Relaxed crystal structures

LuGaO (R-3m), relaxed in r2SCAN:
{"group": "R-3m", "cell": {"a": 3.695, "c": 25.74}, "sites": [["Lu", "6c", 0, 0, 0.2212], ["Ga", "6c", 0, 0, 0.3592], ["O", "6c", 0, 0, 0.1331]]}

LuGaO (Cmcm), relaxed in r2SCAN:
{"group": "Cmcm", "cell": {"a": 3.605, "b": 13.892, "c": 4.107}, "sites": [["Lu", "4c", 0, 0.1739, 0.25], ["Ga", "4c", 0, 0.4594, 0.25], ["O", "4c", 0, 0.7587, 0.25]]}

LuGaO (P4/nmm), relaxed in r2SCAN:
{"group": "P4/nmm", "origin": 2, "cell": {"a": 3.813, "c": 7.331}, "sites": [["Lu", "2c", 0.25, 0.25, 0.1438], ["Ga", "2b", 0.75, 0.25, 0.5], ["O", "2a", 0.75, 0.25, 0]]}

LuGaO (P-3), relaxed in r2SCAN:
{"group": "P-3", "cell": {"a": 5.691, "c": 40.427}, "sites": [["Lu", "2d", "1/3", "2/3", 0.0091], ["Lu", "2c", 0, 0, 0.0517], ["Lu", "2d", "1/3", "2/3", 0.9306], ["Lu", "2d", "1/3", "2/3", 0.1129], ["Lu", "2c", 0, 0, 0.13], ["Lu", "2d", "1/3", "2/3", 0.8285], ["Lu", "2d", "1/3", "2/3", 0.1922], ["Lu", "2c", 0, 0, 0.2285], ["Lu", "2d", "1/3", "2/3", 0.7485], ["Lu", "2d", "1/3", "2/3", 0.352], ["Lu", "2c", 0, 0, 0.4088], ["Lu", "2d", "1/3", "2/3", 0.5305], ["O", "6g", 0.3722, 0.3327, 0.0303], ["O", "6g", 0.2952, 0.0008, 0.091], ["O", "6g", 0.0444, 0.6727, 0.1519], ["O", "6g", 0.9488, 0.3268, 0.2108], ["Ga", "6g", 0.1899, 0.3489, 0.288], ["Ga", "6g", 0.8311, 0.6628, 0.3436], ["Ga", "6g", 0.4998, -0.0014, 0.41], ["Ga", "6g", 0.167, 0.3337, 0.47]]}

LuGaO (Pc), relaxed in r2SCAN:
{"group": "Pc", "cell": {"a": 33.774, "b": 5.717, "c": 5.863, "beta": 89.51}, "sites": [["Lu", "2a", 0.0342, 0.7664, 0.299], ["Lu", "2a", 0.0863, 0.7396, 0.7466], ["Lu", "2a", 0.1552, 0.2448, 0.8359], ["Lu", "2a", 0.2066, 0.2513, 0.287], ["Lu", "2a", 0.2753, 0.7494, 0.3771], ["Lu", "2a", 0.3269, 0.75, 0.8269], ["Lu", "2a", 0.3956, 0.2549, 0.9142], ["Lu", "2a", 0.4465, 0.2405, 0.3647], ["Lu", "2a", 0.518, 0.2285, 0.9295], ["Lu", "2a", 0.649, 0.2477, 0.9161], ["Lu", "2a", 0.7743, 0.2516, 0.9082], ["Lu", "2a", 0.9032, 0.2626, 0.8911], ["O", "2a", 0.0287, 0.5764, 0.6354], ["O", "2a", 0.0623, 0.04, 0.5208], ["O", "2a", 0.0966, 0.613, 0.3751], ["O", "2a", 0.146, 0.1076, 0.1999], ["O", "2a", 0.1815, 0.5421, 0.0628], ["O", "2a", 0.2171, 0.1003, 0.926], ["O", "2a", 0.2664, 0.6027, 0.7385], ["O", "2a", 0.302, 0.0419, 0.603], ["O", "2a", 0.3371, 0.6002, 0.467], ["O", "2a", 0.3869, 0.1001, 0.2782], ["O", "2a", 0.4219, 0.5425, 0.1392], ["O", "2a", 0.4574, 0.1175, -0.0022], ["Ga", "2a", 0.5326, 0.2703, 0.4258], ["Ga", "2a", 0.5854, -0.0004, 0.1709], ["Ga", "2a", 0.5859, 0.4987, 0.1708], ["Ga", "2a", 0.6521, 0.2519, 0.416], ["Ga", "2a", 0.7118, -0.0006, 0.162], ["Ga", "2a", 0.7116, 0.4998, 0.1625], ["Ga", "2a", 0.7725, 0.2483, 0.4084], ["Ga", "2a", 0.8374, 0.0019, 0.1517], ["Ga", "2a", 0.8375, 0.5031, 0.146], ["Ga", "2a", 0.8904, 0.2383, 0.3955], ["Ga", "2a", 0.9609, -0.1122, -0.0053], ["Ga", "2a", 0.9701, 0.4314, 0.1506]]}

LuGaO (P21/c), relaxed in r2SCAN:
{"group": "P2_1/c", "cell": {"a": 34.749, "b": 5.694, "c": 5.82, "beta": 88.03}, "sites": [["Lu", "4e", 0.0334, 0.4982, 0.7894], ["Lu", "4e", 0.0842, 0.5012, 0.2313], ["Lu", "4e", 0.1508, 0.0048, 0.3071], ["Lu", "4e", 0.2011, 0.9914, 0.7497], ["Lu", "4e", 0.27, 0.9789, 0.3016], ["Lu", "4e", 0.3985, -0.0024, 0.2706], ["O", "4e", 0.0241, 0.3549, 0.1547], ["O", "4e", 0.0588, 0.7915, 0.0109], ["O", "4e", 0.0931, 0.3512, 0.8689], ["O", "4e", 0.142, 0.851, 0.6737], ["O", "4e", 0.176, 0.2924, 0.5271], ["O", "4e", 0.2107, 0.8683, 0.3796], ["Ga", "4e", 0.285, 0.0203, 0.7956], ["Ga", "4e", 0.3368, 0.7493, 0.5336], ["Ga", "4e", 0.3375, 0.2494, 0.534], ["Ga", "4e", 0.4118, 0.001, 0.768], ["Ga", "4e", 0.464, 0.7502, 0.507], ["Ga", "4e", 0.4638, 0.25, 0.507]]}

LuGa4 (I4/mmm), relaxed in r2SCAN:
{"group": "I4/mmm", "cell": {"a": 4.121, "c": 21.839}, "sites": [["Lu", "4e", 0, 0, 0.0927], ["Ga", "4c", 0, 0.5, 0], ["Ga", "4e", 0, 0, 0.3976], ["Ga", "8g", 0, 0.5, 0.1923]]}

LuGaO (C2/c), relaxed in r2SCAN:
{"group": "C2/c", "cell": {"a": 68.884, "b": 5.704, "c": 5.851, "beta": 87.93}, "sites": [["Lu", "8f", 0.2669, 0.7479, 0.7896], ["Lu", "8f", 0.2923, 0.7512, 0.2311], ["Lu", "8f", 0.3259, 0.2551, 0.3072], ["Lu", "8f", 0.3511, 0.2405, 0.7494], ["Lu", "8f", 0.386, 0.2294, 0.3022], ["Lu", "8f", 0.4499, 0.2477, 0.2711], ["O", "8f", 0.2621, 0.6042, 0.154], ["O", "8f", 0.2796, 0.0419, 0.0109], ["O", "8f", 0.2969, 0.6004, 0.8697], ["O", "8f", 0.3214, 0.1, 0.6731], ["O", "8f", 0.3385, 0.5429, 0.5269], ["O", "8f", 0.356, 0.118, 0.3805], ["Ga", "8f", 0.3932, 0.2699, 0.7967], ["Ga", "8f", 0.4191, 0.9993, 0.5344], ["Ga", "8f", 0.4194, 0.4995, 0.5347], ["Ga", "8f", 0.4554, 0.2514, 0.7688], ["Ga", "8f", 0.482, 0, 0.5076], ["Ga", "8f", 0.482, 0.4998, 0.5072]]}

LuGaO (P42/mmc), relaxed in r2SCAN:
{"group": "P4_2/mmc", "cell": {"a": 3.872, "c": 33.445}, "sites": [["Lu", "2d", 0, 0.5, 0.5], ["Lu", "4i", 0, 0.5, 0.1435], ["Lu", "4i", 0, 0.5, 0.2929], ["Ga", "2c", 0, 0.5, 0], ["Ga", "4g", 0, 0, 0.0658], ["Ga", "4h", 0.5, 0.5, 0.0696], ["O", "4g", 0, 0, 0.1693], ["O", "4h", 0.5, 0.5, 0.1801], ["O", "2e", 0, 0, 0.25]]}

LuGaO (R-3), relaxed in r2SCAN:
{"group": "R-3", "cell": {"a": 5.689, "c": 121.559}, "sites": [["Lu", "6c", 0, 0, 0.3363], ["Lu", "6c", 0, 0, 0.0172], ["Lu", "6c", 0, 0, 0.6898], ["Lu", "6c", 0, 0, 0.3709], ["Lu", "6c", 0, 0, 0.0432], ["Lu", "6c", 0, 0, 0.7239], ["Lu", "6c", 0, 0, 0.3972], ["Lu", "6c", 0, 0, 0.0759], ["Lu", "6c", 0, 0, 0.7505], ["Lu", "6c", 0, 0, 0.1176], ["Lu", "6c", 0, 0, 0.4692], ["Lu", "6c", 0, 0, 0.8232], ["O", "18f", 0.3723, 0.3327, 0.0101], ["O", "18f", 0.2951, 0.0004, 0.0303], ["O", "18f", 0.0437, 0.6726, 0.0506], ["O", "18f", 0.9508, 0.3304, 0.0702], ["Ga", "18f", 0.1796, 0.3314, 0.0961], ["Ga", "18f", 0.5035, 0.0091, 0.1142], ["Ga", "18f", 0.8348, 0.6683, 0.1368], ["Ga", "18f", 0.1665, 0.3328, 0.1566]]}

LuGaO (P21/c), relaxed in r2SCAN:
{"group": "P2_1/c", "cell": {"a": 35.448, "b": 5.663, "c": 5.795, "beta": 88.23}, "sites": [["Lu", "4e", 0.0328, 0.4993, 0.7899], ["Lu", "4e", 0.083, 0.5003, 0.2322], ["Lu", "4e", 0.1483, 0.0022, 0.3096], ["Lu", "4e", 0.1985, 0.9975, 0.7519], ["Lu", "4e", 0.2645, 0.9774, 0.2983], ["Lu", "4e", 0.3987, 0.0012, 0.7688], ["O", "4e", 0.0238, 0.3552, 0.1554], ["O", "4e", 0.058, 0.7916, 0.0113], ["O", "4e", 0.0917, 0.3537, 0.8682], ["O", "4e", 0.1399, 0.8544, 0.6772], ["O", "4e", 0.1729, 0.2922, 0.5298], ["O", "4e", 0.2074, 0.864, 0.3827], ["Ga", "4e", 0.2827, 0.0234, 0.7922], ["Ga", "4e", 0.3341, 0.749, 0.5307], ["Ga", "4e", 0.3348, 0.246, 0.5261], ["Ga", "4e", 0.415, -0.0022, 0.2658], ["Ga", "4e", 0.4651, 0.7501, 0.5061], ["Ga", "4e", 0.4643, 0.25, 0.5066]]}

LuGa3 (I4/mmm), relaxed in r2SCAN:
{"group": "I4/mmm", "cell": {"a": 4.039, "c": 9.083}, "sites": [["Lu", "2a", 0, 0, 0], ["Ga", "2b", 0, 0, 0.5], ["Ga", "4d", 0, 0.5, 0.25]]}

LuGaO (Pc), relaxed in r2SCAN:
{"group": "Pc", "cell": {"a": 34.491, "b": 5.701, "c": 5.835, "beta": 88}, "sites": [["Lu", "2a", 0.0334, 0.2482, 0.7894], ["Lu", "2a", 0.0844, 0.2507, 0.2313], ["Lu", "2a", 0.1515, 0.7537, 0.3071], ["Lu", "2a", 0.2022, 0.7434, 0.7493], ["Lu", "2a", 0.2703, 0.7289, 0.2969], ["Lu", "2a", 0.4765, 0.7506, 0.7516], ["Lu", "2a", 0.5991, 0.7526, 0.7269], ["Lu", "2a", 0.7278, 0.7714, 0.6959], ["Lu", "2a", 0.7976, 0.7595, 0.25], ["Lu", "2a", 0.8479, 0.7448, 0.6926], ["Lu", "2a", 0.9151, 0.2488, 0.7685], ["Lu", "2a", 0.966, 0.252, 0.2103], ["O", "2a", 0.024, 0.1045, 0.1542], ["O", "2a", 0.059, 0.5417, 0.0109], ["O", "2a", 0.0935, 0.1012, 0.8691], ["O", "2a", 0.1427, 0.6023, 0.6744], ["O", "2a", 0.1768, 0.0424, 0.5273], ["O", "2a", 0.2114, 0.616, 0.3799], ["O", "2a", 0.9756, 0.3955, 0.8455], ["O", "2a", 0.9406, 0.9583, 0.9889], ["O", "2a", 0.9061, 0.3992, 0.1304], ["O", "2a", 0.857, 0.8996, 0.3262], ["O", "2a", 0.8228, 0.4573, 0.4728], ["O", "2a", 0.7879, 0.8812, 0.6198], ["Ga", "2a", 0.2877, 0.7687, 0.7902], ["Ga", "2a", 0.3381, 0.4991, 0.5274], ["Ga", "2a", 0.3388, 0.9957, 0.5235], ["Ga", "2a", 0.4109, 0.5002, 0.5154], ["Ga", "2a", 0.4109, 0.0002, 0.5154], ["Ga", "2a", 0.4649, 0.7493, 0.2542], ["Ga", "2a", 0.5365, 0.4998, 0.4897], ["Ga", "2a", 0.5364, -0.0001, 0.4893], ["Ga", "2a", 0.5926, 0.748, 0.2281], ["Ga", "2a", 0.6614, 0.0007, 0.4637], ["Ga", "2a", 0.6607, 0.501, 0.4631], ["Ga", "2a", 0.7138, 0.7303, 0.2012]]}
